Relaxed surfaces of Ca4AgAsSe2 (I4/mmm)

Miller indices refer to the conventional cell with roughly a = 6.0 Å, c = 11.9 Å. A slab's termination, or an adsorbate's site, needn't be the most stable one. Unless it was free, the lattice is the bulk crystal's, which may come from another functional.

A (100) slab (4 Ag, 4 As, 16 Ca and 8 Se atoms), relaxed in r2SCAN+rVV10:
32
Lattice="5.9457 0 0 0 12.0719 0 0 0 23.9385" pbc="T T F"
Ag 0 0 7.215
Ca 2.973 6.036 7.257
Se 2.973 2.929 7.447
Se 2.973 9.143 7.447
As 0 6.036 7.5
Ca 0 3.24 7.653
Ca 0 8.832 7.653
Ca 2.973 0 7.751
Ag 2.973 6.036 10.308
Ca 0 0 10.483
Ca 2.973 2.843 10.459
Se 0 3.002 10.519
Ca 0 6.036 10.456
Se 0 9.069 10.519
Ca 2.973 9.229 10.459
As 2.973 0 10.562
Se 2.973 3.034 13.42
As 0 6.036 13.377
Se 2.973 9.038 13.42
Ca 2.973 0 13.483
Ca 0 3.193 13.479
Ca 2.973 6.036 13.456
Ca 0 8.879 13.479
Ag 0 0 13.63
Ca 0 6.036 16.187
Ca 2.973 2.796 16.285
Ca 2.973 9.276 16.285
As 2.973 0 16.439
Se 0 3.107 16.491
Se 0 8.965 16.491
Ca 0 0 16.682
Ag 2.973 6.036 16.724

A (001) slab (3 Ag, 3 As, 12 Ca and 6 Se atoms), relaxed in r2SCAN+rVV10 with the first 8 atoms held:
24
Lattice="5.9457 0 0 0 5.9457 0 0 0 30.3061" pbc="T T F"
Ca 2.973 2.973 13.546
Se 2.973 0 13.742
Se 0 2.973 13.742
Ca 0 0 13.938
As 0 0 16.76
Ca 2.973 0 16.76
Ca 0 2.973 16.76
Ag 2.973 2.973 16.76
Ca 0 0 7.642
Se 2.973 0 7.686
Se 0 2.973 7.686
Ca 2.973 2.973 7.891
Ca 2.973 0 10.693
Ca 0 2.973 10.693
As 2.973 2.973 10.723
Ag 0 0 10.786
Ca 0 0 19.609
Se 2.973 0 19.745
Se 0 2.973 19.745
Ca 2.973 2.973 20.032
Ca 2.973 0 22.652
Ca 0 2.973 22.652
As 2.973 2.973 22.937
Ag 0 0 23.067
